Relaxed structures from a DFT study of these cases:
- a Si dangling bond (backed by three Si) with N in place of the Si near the interface of HfO2 on Si(001)
- a Si dangling bond (backed by three Si) near the interface of HfO2 on Si(001)

They can include metastable forms and reference structures, such as a clean host or a free molecule. Learned potentials proposed many of the starting structures, and made any amorphous part.

A periodic cell (H3Hf39NO90Si103, charge +1, net moment 1 μB), relaxed in r2SCAN:
236
Lattice="10.8885 0 0 0 10.8885 0 -0.3885 -0.5417 31.6355" pbc="T T T"
O 1.394 9.415 0.107
O 6.626 9.743 0.136
O 1.129 4.121 0.391
Si 7.682 8.463 0.447
Si 0.189 10.501 0.382
Si 5.606 0.095 0.573
Si 2.383 3.072 0.584
Si 10.74 5.121 0.666
Si 2.456 8.298 0.664
Si 6.207 4.621 0.816
N 7.442 3.332 1.293
Si 1.209 1.329 1.707
Si 9.39 9.533 1.735
Si 6.738 6.748 1.832
Si 6.767 1.755 1.922
Si 9.025 3.99 1.939
Si 4.085 4.061 1.885
Si 1.14 6.767 1.906
Si 4.016 9.63 1.862
Si 8.101 0.134 3.104
Si 10.637 2.639 3.11
Si 2.565 0.046 3.187
Si 2.649 5.475 3.18
Si 5.31 8.137 3.16
Si 10.69 8.191 3.21
Si 5.23 2.712 3.397
Si 8.06 5.561 3.373
Si 1.197 4.065 4.439
Si 6.695 9.58 4.443
Si 1.2 9.55 4.538
Si 9.411 1.341 4.615
Si 6.643 4.137 4.641
Si 3.94 6.838 4.581
Si 3.875 1.329 4.655
Si 9.431 6.879 4.676
Si 5.314 -0.031 5.906
Si 2.509 2.748 5.923
Si 8.023 2.732 5.94
Si 10.797 5.435 5.909
Si 2.553 8.188 5.918
Si 8.007 8.256 5.922
Si 10.749 -0.011 5.963
Si 5.27 5.487 5.982
Si 6.658 1.347 7.284
Si 1.202 1.371 7.299
Si 3.901 4.089 7.297
Si 9.411 4.089 7.266
Si 1.235 6.795 7.299
Si 6.665 6.862 7.277
Si 3.947 9.514 7.271
Si 9.375 9.54 7.326
Si 2.584 0.005 8.619
Si 5.28 2.712 8.643
Si 8.038 5.472 8.6
Si 8.005 0.007 8.689
Si 10.735 2.734 8.659
Si 2.571 5.446 8.699
Si 5.28 8.168 8.661
Si 10.73 8.15 8.66
Si 6.676 4.11 9.949
Si 3.913 1.344 10.008
Si 9.384 1.379 10.015
Si 1.203 4.066 10.043
Si 3.96 6.796 10.038
Si 9.379 6.777 10.022
Si 1.236 9.524 9.976
Si 6.626 9.517 10.031
Si -0.113 0.012 11.338
Si 8.028 2.779 11.341
Si 5.244 -0.012 11.392
Si 2.562 2.693 11.405
Si 5.326 5.412 11.379
Si 10.735 5.43 11.415
Si 7.964 8.108 11.37
Si 2.577 8.172 11.366
Si 6.6 1.449 12.625
Si 9.378 9.509 12.586
Si 3.961 4.046 12.726
Si 1.263 6.784 12.724
Si 1.21 1.336 12.794
Si 9.377 4.075 12.794
Si 6.643 6.739 12.807
Si 3.896 9.501 12.787
Si 8.003 0.059 13.816
Si 10.704 8.16 13.966
Si 5.288 2.707 14.146
Si 2.662 5.424 14.104
Si 5.228 8.092 14.143
Si 2.553 -0.02 14.2
Si -0.119 2.736 14.171
Si 8.006 5.379 14.217
Si 6.684 9.607 15.143
Si 9.248 1.336 15.308
Si 9.478 6.776 15.411
Si 1.132 9.428 15.435
Si 1.316 4.101 15.513
Si 3.973 1.314 15.562
Si 6.608 4.031 15.619
Si 3.934 6.736 15.645
Si 8.108 8.348 16.438
Si 10.329 -0.281 16.558
Si 0.345 5.876 16.728
Si 1.994 7.63 16.668
Si 5.556 -0.014 16.757
Si 7.689 2.297 16.806
Si 2.912 2.966 16.899
Si 5.146 5.208 17.113
O 9.176 9.491 17.19
O 6.643 1.106 17.329
O 6.97 7.653 17.321
O 4.028 4.027 17.563
O 10.583 0.429 18.018
H 8.386 2.835 17.999
O 4.997 9.885 17.953
H 2.176 8.064 18.07
O -0.011 5.415 18.232
O 2.351 2.314 18.285
O 5.735 5.756 18.539
Hf 5.966 7.987 19.045
Hf 9.225 10.221 19.301
O 7.712 8.973 19.403
Hf 0.989 1.391 19.462
O 1.656 10.28 19.525
O 3.896 7.864 19.569
Hf 3.658 9.976 19.692
O 10.563 2.828 19.775
O 8.563 6.139 19.834
O 8.076 0.881 19.875
O 4.325 1.035 19.93
O 5.968 3.002 20.008
Hf 10.1 4.846 19.968
Hf 3.944 3.144 20.218
O 10.107 8.726 20.288
Hf 6.816 4.937 20.444
O 2.474 4.531 20.488
O 5.472 9.69 20.606
O 8.493 3.764 20.657
O 10.477 0.365 20.776
Hf 6.238 0.85 20.767
O 6.509 7.119 20.757
O 2.086 1.951 21.068
O 4.805 5.037 21.055
Hf 3.316 6.585 21.129
Hf 8.382 7.833 21.164
Hf 9.189 1.994 21.376
O 0.337 5.261 21.538
Hf 0.844 9.557 21.459
O 1.504 7.625 21.573
O 2.933 10.049 21.618
O 7.589 9.893 21.887
O 7.282 1.926 22.169
O 4.071 2.84 22.248
Hf 1.647 3.793 22.283
O 4.394 7.644 22.317
O 9.121 6.33 22.403
O -0.236 2.81 22.544
O 6.887 4.923 22.493
O 5.233 0.43 22.633
Hf 3.192 0.842 22.732
Hf 5.678 9.071 22.747
O 10.156 8.72 22.836
O 3.031 5.406 22.933
Hf 0.143 6.746 22.995
Hf 5.013 4.501 23.234
O 1.051 -0.285 23.255
O 7.407 7.955 23.252
O 9.205 0.753 23.376
O 2.029 2.23 23.669
Hf 8.601 9.742 23.707
Hf 7.811 6 24.009
Hf 0.192 1.458 24.068
Hf 6.747 1.474 24.074
O 0.853 5.026 24.052
O 1.625 7.691 24.341
O 6.036 3.257 24.446
O 3.287 -0.304 24.462
O 5.703 5.973 24.512
O 6.625 10.334 24.453
O 9.911 6.648 24.827
O 4.953 8.518 24.752
Hf 2.613 5.959 24.953
O 3.65 4.199 25.076
O 8.54 4.408 25.165
Hf 1.618 9.551 25.215
O 5.075 1.321 25.537
O 0.223 2.842 25.509
O 7.971 1.491 25.733
Hf 10.495 4.783 25.749
O 8.818 9.589 25.693
O 0.708 0.383 25.774
Hf 4.801 10.235 25.834
O 7.622 6.982 25.876
Hf 5.65 7.202 26.139
Hf 4.332 2.952 26.412
O 1.404 5.589 26.543
O 3.65 6.733 26.549
Hf 9.385 7.748 26.564
O 0.308 8.713 26.699
O 3.051 9.388 26.71
Hf 7.74 3.306 26.773
O 5.869 4.207 26.917
O 6.185 9.146 27.044
Hf 7.987 -0.114 27.273
Hf 0.439 1.811 27.328
O 2.438 2.679 27.316
O 9.727 3.343 27.31
O 9.894 5.968 27.49
O 4.44 0.304 27.887
O 9.794 0.461 27.85
O 7.075 1.741 27.976
Hf 2.277 6.57 28.144
O 6.032 6.717 28.203
O 8.866 8.865 28.214
O 1.405 0.178 28.526
Hf 3.054 9.859 28.644
O 4.625 2.935 28.678
O 7.816 4.351 28.651
Hf -0.123 9.695 28.683
Hf 5.826 4.819 28.912
O 3.65 5.296 28.907
O 1.619 8.381 28.936
Hf 10.009 4.567 28.989
O 6.934 -0.412 29.118
O 0.461 2.919 29.082
Hf 5.584 1.169 29.207
Hf 2.44 3.569 29.162
O 1.135 5.294 29.181
Hf 6.386 8.508 29.172
O 4.442 8.665 29.425
O 7.457 7.436 30.547
O 10.188 10.237 30.511
O 4.73 0.304 30.838
O 2.684 2.422 30.752
O 5.811 4.218 30.841
O 9.703 5.019 30.894
H 2.727 7.063 31.157

A periodic cell (H3Hf39NO90Si103), relaxed in r2SCAN:
236
Lattice="10.8885 0 0 0 10.8885 0 -0.3885 -0.5417 31.6355" pbc="T T T"
O 1.394 9.393 0.099
O 6.615 9.701 0.064
O 1.143 4.106 0.365
Si 7.685 8.428 0.431
Si 0.195 10.484 0.386
Si 5.604 0.057 0.546
Si 2.395 3.054 0.576
Si 10.75 5.097 0.666
Si 2.454 8.276 0.665
Si 6.212 4.596 0.811
N 7.446 3.307 1.275
Si 1.22 1.31 1.699
Si 9.388 9.509 1.72
Si 6.74 6.723 1.824
Si 6.769 1.723 1.9
Si 4.09 4.042 1.879
Si 9.034 3.965 1.928
Si 1.143 6.744 1.908
Si 4.023 9.602 1.857
Si 8.102 0.108 3.09
Si 10.645 2.618 3.103
Si 2.575 0.026 3.181
Si 2.659 5.454 3.179
Si 5.315 8.109 3.157
Si 10.69 8.169 3.203
Si 5.24 2.678 3.378
Si 8.072 5.532 3.361
Si 1.2 4.049 4.438
Si 6.695 9.561 4.439
Si 1.199 9.536 4.532
Si 9.408 1.324 4.604
Si 6.641 4.117 4.628
Si 3.939 6.822 4.585
Si 3.876 1.314 4.652
Si 9.428 6.861 4.671
Si 5.316 -0.048 5.899
Si 2.513 2.729 5.919
Si 8.024 2.715 5.927
Si 10.799 5.42 5.901
Si 2.555 8.173 5.912
Si 8.01 8.237 5.916
Si 10.75 -0.026 5.952
Si 5.276 5.463 5.972
Si 6.655 1.337 7.28
Si 1.195 1.362 7.297
Si 3.898 4.08 7.298
Si 9.406 4.077 7.26
Si 1.23 6.786 7.299
Si 6.659 6.85 7.276
Si 3.942 9.506 7.269
Si 9.371 9.531 7.323
Si 2.583 -0.005 8.611
Si 5.28 2.701 8.636
Si 8.038 5.461 8.591
Si 8.005 -0.004 8.68
Si 10.732 2.723 8.652
Si 2.571 5.435 8.691
Si 10.728 8.14 8.653
Si 5.279 8.157 8.652
Si 6.673 4.103 9.947
Si 3.906 1.339 10.006
Si 9.377 1.374 10.014
Si 1.195 4.062 10.041
Si 3.954 6.792 10.037
Si 9.371 6.772 10.02
Si 1.231 9.52 9.974
Si 6.619 9.512 10.028
Si -0.115 0.006 11.33
Si 8.024 2.772 11.335
Si 5.24 -0.018 11.383
Si 2.557 2.689 11.394
Si 5.322 5.406 11.369
Si 10.731 5.424 11.406
Si 7.96 8.102 11.36
Si 2.575 8.167 11.359
Si 6.593 1.447 12.625
Si 9.369 9.509 12.582
Si 3.952 4.045 12.723
Si 1.253 6.785 12.723
Si 1.205 1.335 12.791
Si 9.371 4.073 12.791
Si 6.636 6.737 12.803
Si 3.891 9.499 12.786
Si 7.997 0.057 13.803
Si 10.697 8.159 13.956
Si 5.28 2.705 14.136
Si 2.656 5.423 14.093
Si 5.225 8.091 14.136
Si 2.55 -0.021 14.192
Si -0.12 2.735 14.165
Si 8.003 5.377 14.207
Si 6.689 9.601 15.143
Si 9.245 1.329 15.3
Si 9.477 6.773 15.409
Si 1.127 9.427 15.429
Si 1.319 4.099 15.515
Si 3.969 1.31 15.566
Si 6.603 4.028 15.612
Si 3.93 6.732 15.64
Si 8.113 8.344 16.426
Si 10.328 -0.283 16.549
Si 5.557 -0.016 16.747
Si 0.344 5.872 16.718
Si 1.989 7.626 16.659
Si 7.686 2.292 16.791
Si 2.915 2.966 16.894
Si 5.146 5.205 17.105
O 9.179 9.489 17.195
O 6.642 1.103 17.331
O 6.98 7.654 17.326
O 4.032 4.023 17.579
O 10.583 0.431 18.015
H 8.384 2.833 17.984
O 5.003 9.885 17.958
H 2.164 8.061 18.063
O -0.015 5.42 18.229
O 2.356 2.325 18.294
O 5.737 5.757 18.536
Hf 5.967 7.992 19.029
Hf 9.222 10.224 19.292
O 7.707 8.981 19.407
Hf 0.985 1.393 19.452
O 1.658 10.285 19.525
O 3.896 7.871 19.569
Hf 3.661 9.982 19.685
O 10.562 2.833 19.775
O 8.564 6.146 19.838
O 8.075 0.884 19.876
O 4.318 1.044 19.929
O 5.961 3.005 20.014
Hf 10.101 4.852 19.96
Hf 3.932 3.153 20.193
O 10.103 8.733 20.29
Hf 6.812 4.947 20.433
O 2.468 4.543 20.483
O 8.489 3.769 20.646
O 5.468 9.705 20.613
O 6.506 7.125 20.75
O 10.476 0.37 20.773
Hf 6.234 0.868 20.763
O 4.801 5.047 21.046
O 2.078 1.957 21.063
Hf 3.318 6.596 21.124
Hf 8.375 7.839 21.162
Hf 9.19 2.002 21.368
O 0.333 5.266 21.538
Hf 0.844 9.566 21.456
O 1.502 7.632 21.571
O 2.933 10.056 21.617
O 7.587 9.897 21.892
O 7.287 1.934 22.169
O 4.053 2.859 22.235
Hf 1.651 3.798 22.278
O 4.395 7.651 22.318
O 9.121 6.339 22.407
O -0.237 2.815 22.542
O 6.884 4.933 22.486
O 5.232 0.451 22.633
Hf 3.191 0.854 22.723
Hf 5.676 9.083 22.746
O 10.159 8.728 22.841
O 3.029 5.417 22.931
Hf 0.144 6.752 22.993
Hf 5.008 4.511 23.223
O 1.052 -0.275 23.252
O 7.402 7.958 23.251
O 9.203 0.757 23.381
O 2.029 2.237 23.668
Hf 8.601 9.745 23.707
Hf 7.809 6.004 24.008
Hf 0.192 1.466 24.064
Hf 6.75 1.478 24.073
O 0.855 5.034 24.053
O 1.628 7.7 24.338
O 6.018 3.255 24.429
O 6.62 10.339 24.448
O 3.292 -0.293 24.459
O 5.704 5.976 24.514
O 9.914 6.653 24.828
O 4.952 8.523 24.756
Hf 2.614 5.97 24.954
O 3.648 4.21 25.074
O 8.54 4.412 25.169
Hf 1.622 9.56 25.214
O 5.084 1.325 25.55
O 0.224 2.849 25.506
O 7.966 1.495 25.739
O 8.81 9.594 25.695
O 0.71 0.392 25.771
Hf 10.498 4.792 25.751
Hf 4.8 10.238 25.838
O 7.626 6.989 25.872
Hf 5.656 7.209 26.142
Hf 4.338 2.961 26.406
O 1.407 5.604 26.545
O 3.655 6.74 26.55
Hf 9.388 7.755 26.565
O 0.307 8.723 26.688
O 3.049 9.405 26.714
Hf 7.75 3.305 26.784
O 5.881 4.207 26.914
O 6.186 9.149 27.049
Hf 7.986 -0.116 27.283
Hf 0.444 1.816 27.326
O 2.442 2.684 27.312
O 9.737 3.35 27.311
O 9.896 5.976 27.491
O 9.796 0.468 27.849
O 4.449 0.302 27.892
O 7.085 1.742 27.993
Hf 2.294 6.579 28.152
O 6.043 6.717 28.201
O 8.871 8.874 28.215
O 1.408 0.185 28.522
O 4.63 2.935 28.666
O 7.826 4.353 28.654
Hf -0.117 9.702 28.684
Hf 3.06 9.867 28.657
Hf 5.836 4.82 28.914
O 3.662 5.296 28.908
O 1.617 8.391 28.929
Hf 10.021 4.575 28.992
O 6.93 -0.415 29.124
O 0.469 2.924 29.079
Hf 5.584 1.173 29.215
Hf 2.448 3.57 29.162
O 1.147 5.3 29.178
Hf 6.378 8.503 29.194
O 4.421 8.621 29.397
O 7.466 7.396 30.528
O 10.2 10.233 30.51
O 2.696 2.408 30.738
O 4.7 0.253 30.807
O 5.814 4.191 30.831
O 9.718 5.015 30.894
H 2.72 7.042 31.152

A periodic cell (H3Hf39NO90Si103), relaxed in HSE06:
236
Lattice="10.8885 0 0 0 10.8885 0 -0.3885 -0.5417 31.6355" pbc="T T T"
O 1.407 9.417 0.125
O 6.629 9.748 0.186
O 1.139 4.119 0.42
Si 0.203 10.502 0.4
Si 7.68 8.468 0.478
Si 5.624 0.107 0.614
Si 2.392 3.073 0.619
Si 10.751 5.119 0.69
Si 2.462 8.307 0.705
Si 6.213 4.631 0.846
N 7.443 3.344 1.311
Si 1.212 1.33 1.728
Si 9.399 9.537 1.748
Si 4.093 4.067 1.911
Si 1.143 6.769 1.931
Si 6.741 6.753 1.862
Si 4.022 9.641 1.892
Si 6.775 1.77 1.952
Si 9.028 4 1.958
Si 8.113 0.14 3.116
Si 10.64 2.643 3.124
Si 2.568 0.052 3.211
Si 2.659 5.48 3.2
Si 5.312 8.139 3.184
Si 10.693 8.193 3.228
Si 5.238 2.714 3.417
Si 8.07 5.562 3.392
Si 1.199 4.072 4.452
Si 6.698 9.589 4.455
Si 9.411 1.351 4.631
Si 3.937 6.847 4.606
Si 1.198 9.558 4.556
Si 3.874 1.339 4.676
Si 6.641 4.149 4.656
Si 9.431 6.888 4.696
Si 5.316 -0.027 5.913
Si 8.021 2.738 5.945
Si 2.509 2.754 5.935
Si 10.799 5.44 5.916
Si 2.552 8.194 5.93
Si 8.008 8.262 5.932
Si 10.749 -0.005 5.972
Si 5.272 5.49 5.992
Si 1.195 1.383 7.31
Si 6.652 1.357 7.292
Si 3.895 4.101 7.311
Si 9.405 4.098 7.271
Si 1.229 6.804 7.312
Si 6.658 6.874 7.289
Si 3.942 9.526 7.28
Si 9.368 9.552 7.337
Si 2.581 0.012 8.617
Si 5.275 2.718 8.643
Si 8.035 5.479 8.596
Si 8 0.014 8.688
Si 10.727 2.74 8.659
Si 2.566 5.453 8.7
Si 5.276 8.176 8.661
Si 10.724 8.156 8.66
Si 6.67 4.12 9.947
Si 3.903 1.353 10.01
Si 9.373 1.389 10.018
Si 1.19 4.077 10.044
Si 3.951 6.808 10.041
Si 9.367 6.787 10.023
Si 1.228 9.535 9.975
Si 6.615 9.529 10.032
Si -0.121 0.018 11.327
Si 8.019 2.787 11.332
Si 5.234 -0.005 11.384
Si 2.55 2.699 11.39
Si 5.317 5.419 11.366
Si 10.725 5.436 11.405
Si 7.953 8.114 11.357
Si 2.568 8.18 11.357
Si 6.589 1.459 12.617
Si 9.362 9.518 12.574
Si 3.946 4.053 12.712
Si 1.249 6.795 12.716
Si 1.198 1.345 12.784
Si 9.366 4.083 12.787
Si 6.631 6.748 12.796
Si 3.885 9.509 12.781
Si 7.989 0.064 13.791
Si 10.689 8.165 13.943
Si 5.271 2.714 14.121
Si 2.649 5.429 14.078
Si 5.217 8.097 14.125
Si 2.54 -0.014 14.182
Si -0.127 2.742 14.155
Si 7.995 5.387 14.195
Si 6.679 9.608 15.13
Si 9.24 1.332 15.285
Si 9.47 6.782 15.394
Si 1.118 9.429 15.412
Si 3.963 1.318 15.546
Si 1.313 4.106 15.497
Si 6.593 4.036 15.591
Si 3.923 6.731 15.619
Si 8.104 8.352 16.41
Si 10.319 10.604 16.537
Si 1.981 7.623 16.631
Si 5.545 -0.008 16.73
Si 0.334 5.874 16.698
Si 7.674 2.297 16.761
Si 2.908 2.97 16.874
Si 5.138 5.207 17.087
O 9.169 9.493 17.182
O 6.63 1.113 17.299
O 6.972 7.672 17.313
O 4.024 4.026 17.55
O 4.992 9.904 17.948
O 10.581 0.419 18.004
H 8.369 2.832 17.956
H 2.172 8.055 18.033
O -0.031 5.418 18.205
O 2.346 2.32 18.266
O 5.731 5.757 18.514
Hf 5.969 7.989 19.023
Hf 9.222 10.214 19.284
Hf 0.989 1.386 19.435
O 7.714 8.963 19.408
O 1.663 10.285 19.518
O 3.897 7.875 19.563
Hf 3.666 9.981 19.684
O 10.565 2.824 19.768
O 8.569 6.133 19.847
O 8.073 0.867 19.878
O 4.315 1.044 19.944
Hf 10.104 4.841 19.943
O 5.957 2.995 20.03
Hf 3.931 3.153 20.203
O 10.101 8.732 20.291
Hf 6.815 4.94 20.437
O 2.472 4.546 20.486
O 8.493 3.759 20.628
O 5.474 9.706 20.604
O 6.509 7.111 20.734
O 10.48 0.365 20.756
Hf 6.233 0.869 20.766
O 2.08 1.964 21.046
O 4.802 5.04 21.044
Hf 3.321 6.592 21.122
Hf 8.374 7.827 21.158
Hf 9.195 1.994 21.354
Hf 0.841 9.557 21.448
O 0.326 5.254 21.53
O 1.5 7.624 21.568
O 2.926 10.055 21.609
O 7.588 9.874 21.896
O 7.301 1.914 22.171
O 4.04 2.859 22.235
Hf 1.645 3.791 22.273
O 4.399 7.648 22.308
O 9.121 6.336 22.413
O -0.238 2.799 22.537
O 6.884 4.926 22.485
O 5.233 0.449 22.63
Hf 3.189 0.849 22.713
Hf 5.681 9.075 22.742
O 10.162 8.717 22.838
O 3.031 5.414 22.929
Hf 0.142 6.742 22.989
O 1.055 -0.287 23.248
Hf 5.008 4.505 23.221
O 7.401 7.943 23.247
O 9.212 0.736 23.386
O 2.023 2.225 23.652
Hf 8.599 9.729 23.705
O 0.855 5.024 24.049
Hf 7.813 5.991 24.012
Hf 0.193 1.454 24.06
Hf 6.749 1.468 24.075
O 1.623 7.685 24.338
O 6.001 3.236 24.412
O 6.621 10.329 24.437
O 3.298 -0.299 24.451
O 5.715 5.959 24.516
O 9.913 6.63 24.829
O 4.961 8.51 24.751
Hf 2.608 5.954 24.947
O 3.653 4.203 25.076
O 8.537 4.396 25.183
Hf 1.624 9.552 25.201
O 0.225 2.831 25.509
O 5.094 1.313 25.569
O 7.959 1.481 25.746
O 8.807 9.574 25.694
O 0.722 0.384 25.764
Hf 10.496 4.773 25.752
Hf 4.804 10.225 25.829
O 7.629 6.98 25.872
Hf 5.658 7.194 26.137
Hf 4.341 2.953 26.41
O 1.407 5.584 26.539
O 3.652 6.725 26.542
Hf 9.398 7.74 26.559
O 0.307 8.719 26.68
O 3.055 9.389 26.692
Hf 7.763 3.284 26.808
O 5.892 4.169 26.928
O 6.177 9.124 27.041
Hf 8.004 -0.131 27.285
Hf 0.458 1.801 27.326
O 2.457 2.666 27.327
O 9.752 3.342 27.317
O 9.903 5.959 27.494
O 9.814 0.45 27.848
O 4.453 0.275 27.902
O 7.116 1.717 28.013
Hf 2.291 6.543 28.14
O 6.037 6.692 28.203
O 8.889 8.86 28.21
O 1.418 0.159 28.52
Hf 3.058 9.838 28.628
O 4.649 2.909 28.695
O 7.83 4.331 28.669
Hf -0.112 9.687 28.691
Hf 5.835 4.793 28.933
O 3.663 5.265 28.895
O 1.625 8.358 28.91
Hf 10.032 4.559 29.002
O 6.941 -0.448 29.109
O 0.478 2.905 29.079
Hf 5.604 1.137 29.217
Hf 2.453 3.546 29.181
O 1.157 5.271 29.179
Hf 6.374 8.482 29.175
O 4.435 8.646 29.423
O 10.218 10.23 30.518
O 7.436 7.45 30.571
O 2.682 2.421 30.781
O 4.777 0.305 30.862
O 5.813 4.25 30.867
O 9.74 5.01 30.902
H 2.735 7.07 31.199

A periodic cell (H3Hf39NO90Si103, charge -1, net moment 1 μB), relaxed in HSE06:
236
Lattice="10.8885 0 0 0 10.8885 0 -0.3885 -0.5417 31.6355" pbc="T T T"
N 6.439 2.754 0.176
O 1.291 9.281 0.177
O 1.178 4.063 0.288
Si 7.561 8.229 0.348
Si 0.125 10.412 0.409
Si 5.282 10.6 0.435
Si 2.388 2.982 0.524
Si 5.863 4.39 0.538
Si 10.867 5.103 0.68
Si 2.358 8.157 0.687
Si 6.378 1.546 1.457
Si 9.249 9.421 1.637
Si 1.239 1.22 1.675
Si 6.685 6.462 1.733
Si 3.944 4.012 1.898
Si 3.915 9.373 1.903
Si 9.388 3.956 2.026
Si 1.121 6.688 1.972
Si 7.963 0.118 2.867
Si 5.343 7.941 3.115
Si 10.801 2.535 3.177
Si 5.213 2.598 3.227
Si 2.61 5.405 3.237
Si 10.587 8.115 3.159
Si 2.561 10.817 3.169
Si 8.054 5.38 3.278
Si 6.685 9.506 4.332
Si 9.339 1.238 4.468
Si 1.247 3.972 4.522
Si 6.621 3.987 4.539
Si 1.138 9.458 4.49
Si 3.899 1.243 4.587
Si 3.944 6.748 4.589
Si 9.381 6.749 4.617
Si 7.987 8.173 5.841
Si 5.316 10.756 5.835
Si 10.682 -0.087 5.876
Si 2.572 2.641 5.927
Si 8.014 2.625 5.857
Si 10.772 5.35 5.887
Si 5.283 5.355 5.921
Si 2.527 8.111 5.872
Si 1.165 1.288 7.232
Si 6.65 1.258 7.227
Si 9.371 4.003 7.216
Si 6.644 6.782 7.213
Si 3.918 9.452 7.218
Si 3.926 4.003 7.295
Si 1.215 6.721 7.267
Si 9.35 9.455 7.27
Si 8.02 5.403 8.546
Si 2.557 -0.064 8.562
Si 7.996 -0.073 8.635
Si 5.299 2.625 8.615
Si 10.719 2.661 8.6
Si 5.26 8.093 8.595
Si 10.718 8.083 8.613
Si 2.567 5.372 8.653
Si 6.671 4.049 9.92
Si 1.217 9.466 9.938
Si 3.891 1.278 9.962
Si 9.368 1.314 9.97
Si 1.18 4.004 9.996
Si 3.941 6.739 9.998
Si 9.358 6.715 9.976
Si 6.601 9.451 9.979
Si 5.23 -0.072 11.343
Si -0.125 -0.044 11.296
Si 2.548 2.635 11.349
Si 8.027 2.723 11.3
Si 5.313 5.359 11.333
Si 2.567 8.12 11.323
Si 7.95 8.052 11.315
Si 10.722 5.376 11.366
Si 9.353 9.462 12.547
Si 6.587 1.401 12.585
Si 3.937 3.998 12.679
Si 1.239 6.746 12.684
Si 1.198 1.29 12.755
Si 9.366 4.03 12.761
Si 6.629 6.697 12.765
Si 3.882 9.455 12.755
Si 7.988 0.014 13.775
Si 10.69 8.126 13.927
Si 2.643 5.386 14.044
Si -0.122 2.697 14.129
Si 5.275 2.672 14.092
Si 5.225 8.055 14.103
Si 2.543 -0.06 14.163
Si 7.998 5.349 14.173
Si 6.678 9.571 15.131
Si 9.248 1.288 15.267
Si 9.464 6.755 15.386
Si 1.111 9.399 15.408
Si 3.964 1.287 15.526
Si 1.307 4.078 15.472
Si 6.586 4.012 15.572
Si 3.918 6.69 15.585
Si 8.117 8.339 16.427
Si 1.987 7.588 16.615
Si 10.324 10.585 16.564
Si 5.55 -0.024 16.729
Si 7.685 2.279 16.73
Si 0.33 5.846 16.691
Si 2.902 2.947 16.845
Si 5.128 5.193 17.084
O 9.176 9.476 17.198
O 6.643 1.1 17.273
O 6.987 7.666 17.335
O 4.015 4.003 17.517
H 8.388 2.816 17.92
O 10.584 0.41 18.025
H 2.216 8.006 18.017
O 5.006 9.914 17.965
O 2.29 2.295 18.202
O -0.037 5.414 18.201
O 5.697 5.767 18.506
Hf 5.977 8.019 19.037
Hf 9.22 10.254 19.332
O 7.717 8.998 19.42
Hf 1.001 1.426 19.468
O 3.919 7.943 19.606
O 1.687 10.332 19.566
Hf 3.698 10.053 19.743
O 10.574 2.864 19.789
O 8.082 0.924 19.907
O 4.346 1.118 19.944
O 8.591 6.169 19.889
Hf 10.127 4.886 19.978
O 5.986 3.054 20.094
Hf 3.956 3.223 20.282
O 10.104 8.786 20.352
O 2.499 4.618 20.513
Hf 6.847 4.986 20.503
O 8.524 3.806 20.682
O 6.52 7.14 20.736
O 5.507 9.785 20.651
O 10.49 0.413 20.79
Hf 6.251 0.945 20.815
O 2.101 2.038 21.059
O 4.829 5.103 21.101
Hf 3.362 6.678 21.19
Hf 8.368 7.89 21.21
Hf 9.22 2.04 21.403
Hf 0.865 9.628 21.509
O 0.345 5.329 21.562
O 1.537 7.697 21.61
O 2.959 10.127 21.658
O 7.66 9.919 21.91
O 7.337 1.959 22.231
O 4.038 2.937 22.284
Hf 1.665 3.873 22.311
O 4.446 7.732 22.37
O 6.919 4.985 22.54
O 9.153 6.42 22.463
O -0.217 2.867 22.567
O 5.241 0.527 22.673
Hf 3.19 0.912 22.794
Hf 5.716 9.191 22.809
O 10.232 8.804 22.91
O 3.042 5.492 22.972
Hf 0.177 6.826 23.04
O 1.107 -0.157 23.269
Hf 5.023 4.588 23.281
O 7.422 8.008 23.27
O 9.237 0.821 23.467
O 2.039 2.332 23.697
Hf 8.637 9.8 23.772
Hf 0.217 1.55 24.124
O 0.871 5.105 24.097
Hf 7.866 6.053 24.072
Hf 6.808 1.531 24.16
O 5.956 3.268 24.418
O 1.657 7.788 24.38
O 6.711 10.407 24.411
O 3.318 -0.171 24.542
O 5.765 6.048 24.553
O 4.992 8.688 24.811
O 9.947 6.713 24.881
Hf 2.621 6.046 25.012
O 3.705 4.321 25.148
O 8.565 4.471 25.291
Hf 1.666 9.641 25.302
O 0.248 2.926 25.57
O 5.164 1.372 25.683
O 0.74 0.473 25.813
Hf 10.543 4.883 25.828
O 8.833 9.682 25.763
O 7.955 1.547 25.876
O 7.675 7.118 25.864
Hf 4.756 10.339 26.01
Hf 5.701 7.328 26.121
Hf 4.421 3.043 26.465
O 3.691 6.91 26.511
O 1.449 5.74 26.612
Hf 9.419 7.849 26.618
O 0.339 8.804 26.73
O 3.032 9.583 26.823
O 6.009 4.199 26.942
Hf 7.86 3.315 26.963
O 6.227 9.254 27.117
Hf 8.004 -0.081 27.446
Hf 0.51 1.892 27.394
O 2.532 2.759 27.359
O 9.843 3.472 27.414
O 9.927 6.076 27.557
O 9.836 0.58 27.903
O 4.541 0.346 28.082
O 6.133 6.779 28.114
O 7.157 1.754 28.218
Hf 2.469 6.778 28.211
O 8.93 8.983 28.258
O 1.452 0.293 28.57
O 4.75 2.964 28.749
O 3.757 5.322 28.716
Hf -0.044 9.788 28.707
O 7.885 4.392 28.781
Hf 5.92 4.929 28.901
Hf 3.129 10.029 28.894
O 1.613 8.537 29.026
O 0.592 3.052 29.115
Hf 10.188 4.714 29.068
O 4.23 8.325 29.122
Hf 2.567 3.663 29.183
O 1.291 5.442 29.233
Hf 6.236 8.512 29.219
O 6.893 -0.43 29.311
Hf 5.692 1.275 29.527
O 7.396 7.303 30.426
O 10.238 10.267 30.539
O 4.308 -0.212 30.639
O 2.775 2.392 30.728
O 5.425 4.671 30.793
O 9.802 5.111 30.963
H 2.63 6.953 31.165
O 5.972 8.863 31.577
